Relaxed structures: F-43m BAs(110) on I-42d CuAlS2(101)

6 cells of BAs(110) on 3 of CuAlS2(101), with [1-14] along [1-3-1]; the film is strained by −0.1% and −4.4% in the plane and +0.7% along its normal. The learned potential PET-MAD placed the film on the substrate, for up to three pairs of terminations. DFT then relaxed up to 6 Å on each side of the interface, with the rest of the substrate held and the rest of the film rigid, and the same atoms of each slab alone.

The interface (24 Al, 84 As, 84 B, 24 Cu and 48 S atoms), relaxed in r2SCAN+rVV10:
264
Lattice="7.9158 5.8518 0 -7.9158 5.8518 0 0 0 56" pbc="T T F"
S 1.328 1.626 7.177
S -1.311 7.478 7.177
S 3.966 7.478 7.177
S -3.97 5.178 8.109
S 1.307 5.178 8.109
S 6.584 5.178 8.109
Al -3.052 3.203 8.335
Al 2.225 3.203 8.335
Al -0.414 9.055 8.335
Al 0.011 0.973 8.815
Al -2.628 6.825 8.815
Al 2.65 6.825 8.815
S -1.227 2.791 9.518
S -3.866 8.643 9.518
S 1.412 8.643 9.518
Cu -5.121 4.574 9.977
Cu 0.156 4.574 9.977
Cu 5.434 4.574 9.977
S -6.626 6.269 10.632
S -1.349 6.269 10.632
S 3.929 6.269 10.632
Cu -2.68 2.208 11.181
Cu 2.597 2.208 11.181
Cu -0.042 8.059 11.181
S -3.945 4.004 11.858
S 1.332 4.004 11.858
S -1.307 9.855 11.858
Al -2.639 5.755 12.405
Al 2.639 5.755 12.405
Al 0 11.607 12.405
S -1.285 1.663 12.994
S -3.923 7.515 12.994
S 1.354 7.515 12.994
Al 0 3.424 13.583
Al -2.639 9.276 13.583
Al 2.639 9.276 13.583
S -6.597 5.169 14.141
S -1.319 5.169 14.141
S 3.958 5.169 14.141
Cu -5.277 6.945 14.761
Cu 0 6.945 14.761
Cu 5.277 6.945 14.761
S 1.285 2.853 15.349
S -1.354 8.705 15.349
S 3.923 8.705 15.349
Cu -2.639 4.614 15.938
Cu 2.639 4.614 15.938
Cu 0 10.466 15.938
S -3.958 6.39 16.558
S 1.319 6.39 16.558
S 6.597 6.39 16.558
Al 0 2.283 17.116
Al -2.639 8.134 17.116
Al 2.639 8.134 17.116
S -1.285 4.043 17.704
S 3.993 4.043 17.704
S 1.354 9.895 17.704
Al -5.277 5.803 18.293
Al 0 5.803 18.293
Al 5.277 5.803 18.293
S 1.319 1.696 18.851
S -1.319 7.548 18.851
S 3.958 7.548 18.851
Cu -2.639 3.472 19.471
Cu 2.639 3.472 19.471
Cu 0 9.324 19.471
S 1.267 5.231 20.036
S 6.61 5.272 20.033
S -3.984 5.235 20.057
Cu -2.702 7.028 20.611
Cu 0.069 1.167 20.734
Cu 2.68 6.944 20.665
S 1.426 8.788 21.181
S -1.406 2.845 21.317
S 3.96 2.965 21.268
Al -0.174 4.695 21.685
Al 5.336 4.677 21.79
Al -5.198 4.672 21.887
S -1.349 6.479 22.387
S 3.966 6.347 22.461
S -6.425 6.508 22.51
Al 0.064 8.206 22.852
Al 2.631 2.552 23.047
Al -2.703 2.259 23.126
S 1.17 4.244 23.386
S -1.076 10.025 23.374
S -3.948 4.063 23.639
Cu 2.936 5.617 24.465
Cu -7.388 5.82 24.487
Cu -1.078 6.489 24.704
S 1.089 7.298 24.715
S -1.295 1.49 24.771
S 3.808 3.343 24.855
Cu -0.213 3.468 24.957
Cu -1.933 8.691 25.126
Cu -5.301 4.993 25.261
As 3.9 6.621 26.416
B 5.925 6.611 26.434
B 0.73 10.698 26.352
As -1.458 4.787 26.487
As -4.053 6.577 26.547
B -2.04 6.831 26.511
As 1.338 8.719 26.514
As 1.256 2.7 26.64
B 3.251 2.68 26.551
As -1.304 10.508 26.573
B 3.257 8.464 26.84
B 0.47 4.515 26.923
As -1.368 1.759 28.197
B -1.963 3.728 28.25
As 3.954 3.74 28.209
As -6.616 5.649 28.236
As 1.326 5.744 28.233
B 3.328 5.698 28.225
As -1.362 7.677 28.236
B 0.656 7.665 28.246
B 0.635 1.728 28.291
As -3.965 3.76 28.319
B -4.603 5.698 28.308
B -1.94 9.63 28.305
B 3.309 2.778 29.933
As -1.333 4.72 29.948
B 0.675 4.721 29.95
B 5.94 6.676 29.944
As 1.293 2.756 29.956
As -3.973 6.678 29.97
B -1.958 6.676 29.951
As 3.936 6.657 29.95
As 1.295 8.63 29.954
B 3.303 8.599 29.991
As -1.345 10.584 29.985
B 0.663 10.57 29.955
As -1.339 1.794 31.656
B 0.669 1.797 31.657
As -3.977 3.745 31.656
B -1.97 3.747 31.657
As 3.939 3.745 31.656
As -6.616 5.695 31.656
B -4.608 5.698 31.657
As 1.3 5.695 31.656
B 3.308 5.698 31.657
As -1.339 7.646 31.656
B 0.669 7.648 31.657
B -1.969 9.599 31.657
As 1.3 2.769 33.359
B 3.308 2.772 33.359
As -1.339 4.72 33.359
B 0.669 4.723 33.359
As -3.977 6.671 33.359
B -1.969 6.673 33.359
As 3.939 6.671 33.359
B 5.946 6.673 33.359
As 1.3 8.621 33.359
B 3.308 8.624 33.359
As -1.339 10.572 33.359
B 0.669 10.574 33.359
As -1.339 1.794 35.061
B 0.669 1.797 35.062
As -3.977 3.745 35.061
B -1.97 3.747 35.062
As 3.939 3.745 35.061
As -6.616 5.695 35.061
B -4.608 5.698 35.062
As 1.3 5.695 35.061
B 3.308 5.698 35.062
As -1.339 7.646 35.061
B 0.669 7.648 35.062
B -1.969 9.599 35.062
As 1.3 2.769 36.764
B 3.308 2.772 36.764
As -1.339 4.72 36.764
B 0.669 4.723 36.764
As -3.977 6.671 36.764
B -1.969 6.673 36.764
As 3.939 6.671 36.764
B 5.946 6.673 36.764
As 1.3 8.621 36.764
B 3.308 8.624 36.764
As -1.339 10.572 36.764
B 0.669 10.574 36.764
As -1.339 1.794 38.466
B 0.669 1.797 38.467
As -3.977 3.745 38.466
B -1.97 3.747 38.467
As 3.939 3.745 38.466
As -6.616 5.695 38.466
B -4.608 5.698 38.467
As 1.3 5.695 38.466
B 3.308 5.698 38.467
As -1.339 7.646 38.466
B 0.669 7.648 38.467
B -1.969 9.599 38.467
As 1.3 2.769 40.169
B 3.308 2.772 40.169
As -1.339 4.72 40.169
B 0.669 4.723 40.169
As -3.977 6.671 40.169
B -1.969 6.673 40.169
As 3.939 6.671 40.169
B 5.946 6.673 40.169
As 1.3 8.621 40.169
B 3.308 8.624 40.169
As -1.339 10.572 40.169
B 0.669 10.574 40.169
As -1.339 1.794 41.871
B 0.669 1.797 41.872
As -3.977 3.745 41.871
B -1.97 3.747 41.872
As 3.939 3.745 41.871
As -6.616 5.695 41.871
B -4.608 5.698 41.872
As 1.3 5.695 41.871
B 3.308 5.698 41.872
As -1.339 7.646 41.871
B 0.669 7.648 41.872
B -1.969 9.599 41.872
As 1.3 2.769 43.573
B 3.308 2.772 43.574
As -1.339 4.72 43.573
B 0.669 4.723 43.574
As -3.977 6.671 43.573
B -1.969 6.673 43.574
As 3.939 6.671 43.573
B 5.946 6.673 43.574
As 1.3 8.621 43.573
B 3.308 8.624 43.574
As -1.339 10.572 43.573
B 0.669 10.574 43.574
As -1.342 1.789 45.278
B 0.669 1.795 45.256
As -3.98 3.74 45.278
B -1.97 3.746 45.256
As 3.936 3.74 45.278
As -6.619 5.691 45.278
B -4.608 5.696 45.256
As 1.297 5.691 45.278
B 3.308 5.696 45.256
As -1.342 7.641 45.278
B 0.669 7.647 45.256
B -1.97 9.598 45.256
As 1.301 2.776 46.973
B 3.309 2.765 46.998
As -1.337 4.726 46.973
B 0.671 4.716 46.998
As -3.976 6.677 46.973
B -1.968 6.666 46.998
As 3.94 6.677 46.973
B 5.948 6.666 46.998
As 1.301 8.627 46.973
B 3.309 8.617 46.998
As -1.337 10.578 46.973
B 0.671 10.567 46.998
B 0.466 1.573 48.314
B -2.173 3.524 48.314
B -4.812 5.474 48.314
B 3.104 5.474 48.314
B 0.466 7.425 48.314
B -2.173 9.375 48.314
As -1.438 1.73 48.875
As -4.077 3.68 48.875
As 3.839 3.68 48.875
As -6.715 5.631 48.875
As 1.2 5.631 48.875
As -1.438 7.581 48.875

The strained slab of F-43m BAs(110) alone (84 As and 84 B atoms), relaxed in r2SCAN+rVV10:
168
Lattice="7.9158 5.8518 0 -7.9158 5.8518 0 0 0 35.84" pbc="T T F"
As 1.172 2.72 6.647
As -1.467 4.67 6.647
As -4.106 6.62 6.647
As 3.81 6.62 6.646
As 1.172 8.571 6.647
As -1.467 10.522 6.647
B 3.077 2.565 7.213
B 0.437 4.516 7.213
B -2.201 6.467 7.213
B 5.715 6.467 7.213
B 3.077 8.417 7.213
B 0.438 10.367 7.213
B 0.656 1.811 8.539
B -1.984 3.761 8.539
B -4.622 5.713 8.539
B 3.294 5.713 8.539
B 0.655 7.663 8.539
B -1.983 9.614 8.539
As -1.355 1.822 8.558
As -3.994 3.773 8.558
As 3.922 3.773 8.559
As -6.632 5.723 8.558
As 1.284 5.723 8.558
As -1.355 7.674 8.559
As 1.284 2.785 10.248
As -1.355 4.735 10.248
As -3.994 6.686 10.248
As 3.922 6.686 10.248
As 1.284 8.636 10.248
As -1.355 10.587 10.248
B 3.291 2.786 10.276
B 0.652 4.736 10.276
B -1.986 6.687 10.276
B 5.929 6.687 10.276
B 3.291 8.637 10.276
B 0.652 10.588 10.276
As -1.35 1.812 11.96
B 0.658 1.815 11.961
As -3.988 3.763 11.96
B -1.981 3.766 11.961
As 3.928 3.763 11.96
As -6.627 5.714 11.96
B -4.619 5.716 11.961
As 1.289 5.714 11.96
B 3.297 5.716 11.961
As -1.35 7.664 11.96
B 0.658 7.667 11.961
B -1.981 9.617 11.961
As 1.289 2.788 13.663
B 3.297 2.79 13.663
As -1.35 4.738 13.663
B 0.658 4.741 13.663
As -3.988 6.689 13.663
B -1.981 6.692 13.663
As 3.928 6.689 13.663
B 5.935 6.692 13.663
As 1.289 8.64 13.663
B 3.297 8.642 13.663
As -1.35 10.59 13.663
B 0.658 10.593 13.663
As -1.35 1.812 15.365
B 0.658 1.815 15.366
As -3.988 3.763 15.365
B -1.981 3.766 15.366
As 3.928 3.763 15.365
As -6.627 5.714 15.365
B -4.619 5.716 15.366
As 1.289 5.714 15.365
B 3.297 5.716 15.366
As -1.35 7.664 15.365
B 0.658 7.667 15.366
B -1.981 9.617 15.366
As 1.289 2.788 17.068
B 3.297 2.79 17.068
As -1.35 4.738 17.068
B 0.658 4.741 17.068
As -3.988 6.689 17.068
B -1.981 6.692 17.068
As 3.928 6.689 17.068
B 5.935 6.692 17.068
As 1.289 8.64 17.068
B 3.297 8.642 17.068
As -1.35 10.59 17.068
B 0.658 10.593 17.068
As -1.35 1.812 18.77
B 0.658 1.815 18.771
As -3.988 3.763 18.77
B -1.981 3.766 18.771
As 3.928 3.763 18.77
As -6.627 5.714 18.77
B -4.619 5.716 18.771
As 1.289 5.714 18.77
B 3.297 5.716 18.771
As -1.35 7.664 18.77
B 0.658 7.667 18.771
B -1.981 9.617 18.771
As 1.289 2.788 20.473
B 3.297 2.79 20.473
As -1.35 4.738 20.473
B 0.658 4.741 20.473
As -3.988 6.689 20.473
B -1.981 6.692 20.473
As 3.928 6.689 20.473
B 5.935 6.692 20.473
As 1.289 8.64 20.473
B 3.297 8.642 20.473
As -1.35 10.59 20.473
B 0.658 10.593 20.473
As -1.35 1.812 22.175
B 0.658 1.815 22.176
As -3.988 3.763 22.175
B -1.981 3.766 22.176
As 3.928 3.763 22.175
As -6.627 5.714 22.175
B -4.619 5.716 22.176
As 1.289 5.714 22.175
B 3.297 5.716 22.176
As -1.35 7.664 22.175
B 0.658 7.667 22.176
B -1.981 9.617 22.176
As 1.289 2.788 23.878
B 3.297 2.79 23.878
As -1.35 4.738 23.878
B 0.658 4.741 23.878
As -3.988 6.689 23.878
B -1.981 6.692 23.878
As 3.928 6.689 23.878
B 5.935 6.692 23.878
As 1.289 8.64 23.878
B 3.297 8.642 23.878
As -1.35 10.59 23.878
B 0.658 10.593 23.878
As -1.353 1.808 25.583
B 0.658 1.813 25.56
As -3.991 3.758 25.583
B -1.981 3.764 25.56
As 3.925 3.758 25.583
As -6.63 5.709 25.583
B -4.619 5.715 25.56
As 1.286 5.709 25.583
B 3.296 5.715 25.56
As -1.353 7.66 25.583
B 0.658 7.665 25.56
B -1.981 9.616 25.56
As 1.29 2.794 27.277
B 3.298 2.783 27.302
As -1.348 4.745 27.277
B 0.66 4.734 27.302
As -3.987 6.695 27.277
B -1.979 6.685 27.302
As 3.929 6.695 27.277
B 5.937 6.685 27.302
As 1.29 8.646 27.277
B 3.298 8.635 27.302
As -1.349 10.596 27.277
B 0.66 10.586 27.302
B 0.454 1.591 28.618
B -2.184 3.542 28.618
B -4.823 5.493 28.618
B 3.093 5.493 28.618
B 0.454 7.443 28.618
B -2.184 9.394 28.618
As -1.449 1.748 29.179
As -4.088 3.699 29.179
As 3.828 3.699 29.179
As -6.727 5.649 29.179
As 1.189 5.649 29.179
As -1.449 7.6 29.179

The interface (24 Al, 84 As, 84 B, 24 Cu and 48 S atoms), relaxed in r2SCAN+rVV10:
264
Lattice="7.9158 5.8518 0 -7.9158 5.8518 0 0 0 56" pbc="T T F"
S -1.652 3.98 7.167
S 3.625 3.98 7.167
S 0.986 9.832 7.167
Cu -0.097 2.683 7.776
Cu -2.736 8.535 7.776
Cu 2.542 8.535 7.776
Cu -5.603 5.254 8.405
Cu -0.326 5.254 8.405
Cu 4.951 5.254 8.405
S 1.429 1.525 8.705
S -1.209 7.377 8.705
S 4.068 7.377 8.705
Al -2.554 3.387 9.109
Al 2.724 3.387 9.109
Al 0.085 9.239 9.109
S -3.888 5.112 9.822
S 1.389 5.112 9.822
S 6.666 5.112 9.822
Al -0.009 1.062 10.404
Al -2.648 6.914 10.404
Al 2.629 6.914 10.404
S -1.331 2.801 10.961
S -3.969 8.653 10.961
S 1.308 8.653 10.961
Cu -5.279 4.571 11.565
Cu -0.001 4.571 11.565
Cu 5.276 4.571 11.565
S -6.631 6.326 12.16
S -1.354 6.326 12.16
S 3.923 6.326 12.16
Cu -2.639 2.234 12.749
Cu 2.639 2.234 12.749
Cu 0 8.086 12.749
S -3.958 4.01 13.369
S 1.319 4.01 13.369
S -1.319 9.862 13.369
Al -2.639 5.755 13.927
Al 2.639 5.755 13.927
Al 0 11.607 13.927
S -1.285 1.663 14.515
S -3.923 7.515 14.515
S 1.354 7.515 14.515
Al 0 3.424 15.104
Al -2.639 9.276 15.104
Al 2.639 9.276 15.104
S -6.597 5.169 15.662
S -1.319 5.169 15.662
S 3.958 5.169 15.662
Cu -5.277 6.945 16.282
Cu 0 6.945 16.282
Cu 5.277 6.945 16.282
S 1.285 2.853 16.87
S -1.354 8.705 16.87
S 3.923 8.705 16.87
Cu -2.639 4.614 17.459
Cu 2.639 4.614 17.459
Cu 0 10.466 17.459
S -3.958 6.39 18.079
S 1.319 6.39 18.079
S 6.597 6.39 18.079
Al 0 2.283 18.637
Al -2.639 8.134 18.637
Al 2.639 8.134 18.637
S -1.285 4.043 19.226
S 3.993 4.043 19.226
S 1.354 9.895 19.226
Al -5.303 5.829 19.793
Al 5.284 5.781 19.795
Al 0.067 5.748 19.907
S -1.162 7.625 20.308
S 1.311 1.753 20.367
S 3.974 7.521 20.381
Cu -2.524 3.353 21.044
Cu 2.562 3.615 21.045
Cu 0.085 9.415 21.098
S -3.896 5.204 21.433
S 6.567 5.326 21.587
Cu -2.789 7.086 21.674
Cu 2.344 6.89 21.776
S 1.03 5.136 21.861
Cu -0.21 1.439 22.109
S -3.833 8.747 22.649
S 1.663 8.841 22.706
S -1.594 2.984 23.133
Al -5.203 4.9 23.25
Al 5.371 4.556 23.349
S -6.561 6.624 23.58
Al -0.322 4.639 24.124
Al -4.836 7.803 24.448
S -0.834 6.954 24.528
Al 0.809 8.554 24.743
S -0.742 10.205 24.678
S 4.212 5.917 24.758
S 1.657 3.874 24.917
S -3.79 5.639 24.853
Al -2.192 1.875 25.092
As -3.953 2.933 26.514
As 3.96 2.974 26.517
B 4.538 4.961 26.47
B -0.598 6.649 26.478
B 1.926 8.663 26.509
B -0.81 1.107 26.55
As 1.188 1.089 26.608
B 1.898 3.016 26.587
As -1.307 4.744 26.551
B -3.339 4.872 26.554
As 1.428 6.681 26.629
As 6.53 5.024 26.709
As -1.321 7.773 28.128
B -6.01 5.865 28.205
As -3.995 5.889 28.21
B -3.337 7.828 28.21
B -0.677 9.719 28.231
As 1.332 9.734 28.184
As -1.353 1.976 28.33
B -0.714 3.892 28.303
As 1.286 3.91 28.329
As 3.943 5.891 28.257
B 4.549 7.852 28.269
B 1.952 5.826 28.35
As 3.964 2.929 29.937
B -3.359 4.908 29.93
B 4.594 4.882 29.937
B -0.707 6.847 29.906
B 1.925 8.8 29.932
As -1.318 10.712 29.949
B -0.701 0.964 29.966
As 1.302 0.968 29.956
B 1.948 2.905 29.96
As -3.984 2.954 29.961
As -1.348 4.903 29.96
As 1.299 6.845 29.978
As -1.331 1.956 31.648
B -0.7 3.909 31.649
As 1.308 3.906 31.648
B -5.977 5.859 31.649
As -3.969 5.857 31.648
B 1.939 5.859 31.649
As 3.947 5.857 31.648
B -3.338 7.81 31.649
As -1.331 7.807 31.648
B 4.577 7.81 31.649
B -0.7 9.761 31.649
As 1.308 9.758 31.648
B -0.7 0.983 33.352
As 1.308 0.98 33.351
B 1.939 2.933 33.352
As 3.946 2.931 33.351
B -3.338 4.884 33.352
As -1.331 4.881 33.351
B 4.577 4.884 33.352
As 6.585 4.881 33.351
B -0.7 6.835 33.352
As 1.308 6.832 33.351
B 1.939 8.785 33.352
As 3.946 8.783 33.351
As -1.331 1.956 35.053
B -0.7 3.909 35.054
As 1.308 3.906 35.053
B -5.977 5.859 35.054
As -3.969 5.857 35.053
B 1.939 5.859 35.054
As 3.947 5.857 35.053
B -3.338 7.81 35.054
As -1.331 7.807 35.053
B 4.577 7.81 35.054
B -0.7 9.761 35.054
As 1.308 9.758 35.053
B -0.7 0.983 36.756
As 1.308 0.98 36.756
B 1.939 2.933 36.756
As 3.946 2.931 36.756
B -3.338 4.884 36.756
As -1.331 4.881 36.756
B 4.577 4.884 36.756
As 6.585 4.881 36.756
B -0.7 6.835 36.756
As 1.308 6.832 36.756
B 1.939 8.785 36.756
As 3.946 8.783 36.756
As -1.331 1.956 38.458
B -0.7 3.909 38.459
As 1.308 3.906 38.458
B -5.977 5.859 38.459
As -3.969 5.857 38.458
B 1.939 5.859 38.459
As 3.947 5.857 38.458
B -3.338 7.81 38.459
As -1.331 7.807 38.458
B 4.577 7.81 38.459
B -0.7 9.761 38.459
As 1.308 9.758 38.458
B -0.7 0.983 40.161
As 1.308 0.98 40.161
B 1.939 2.933 40.161
As 3.946 2.931 40.161
B -3.338 4.884 40.161
As -1.331 4.881 40.161
B 4.577 4.884 40.161
As 6.585 4.881 40.161
B -0.7 6.835 40.161
As 1.308 6.832 40.161
B 1.939 8.785 40.161
As 3.946 8.783 40.161
As -1.331 1.956 41.863
B -0.7 3.909 41.864
As 1.308 3.906 41.863
B -5.977 5.859 41.864
As -3.969 5.857 41.863
B 1.939 5.859 41.864
As 3.947 5.857 41.863
B -3.338 7.81 41.864
As -1.331 7.807 41.863
B 4.577 7.81 41.864
B -0.7 9.761 41.864
As 1.308 9.758 41.863
B -0.7 0.983 43.566
As 1.308 0.98 43.566
B 1.939 2.933 43.566
As 3.946 2.931 43.566
B -3.338 4.884 43.566
As -1.331 4.881 43.566
B 4.577 4.884 43.566
As 6.585 4.881 43.566
B -0.7 6.835 43.566
As 1.308 6.832 43.566
B 1.939 8.785 43.566
As 3.946 8.783 43.566
B -0.7 3.907 45.248
B -5.977 5.858 45.248
B 1.939 5.858 45.248
B -3.338 7.808 45.248
B 4.578 7.808 45.248
B -0.7 9.759 45.248
As -1.328 1.951 45.271
As 1.311 3.901 45.271
As -3.966 5.852 45.271
As 3.95 5.852 45.271
As -1.328 7.803 45.271
As 1.311 9.753 45.271
B -0.701 0.976 46.99
As 1.307 0.986 46.965
As -3.97 2.937 46.965
B 1.937 2.926 46.99
As 3.945 2.937 46.965
B -3.34 4.877 46.99
As -1.332 4.888 46.965
B 4.576 4.877 46.99
As 6.584 4.888 46.965
B -0.701 6.828 46.99
As 1.307 6.838 46.965
B 1.937 8.778 46.99
B -0.496 3.685 48.306
B -5.773 5.636 48.306
B 2.143 5.636 48.306
B -3.135 7.586 48.306
B 4.781 7.586 48.306
B -0.496 9.537 48.306
As -1.231 1.891 48.867
As 1.408 3.842 48.867
As -3.87 5.792 48.867
As 4.046 5.792 48.867
As -1.231 7.743 48.867
As 1.408 9.694 48.867
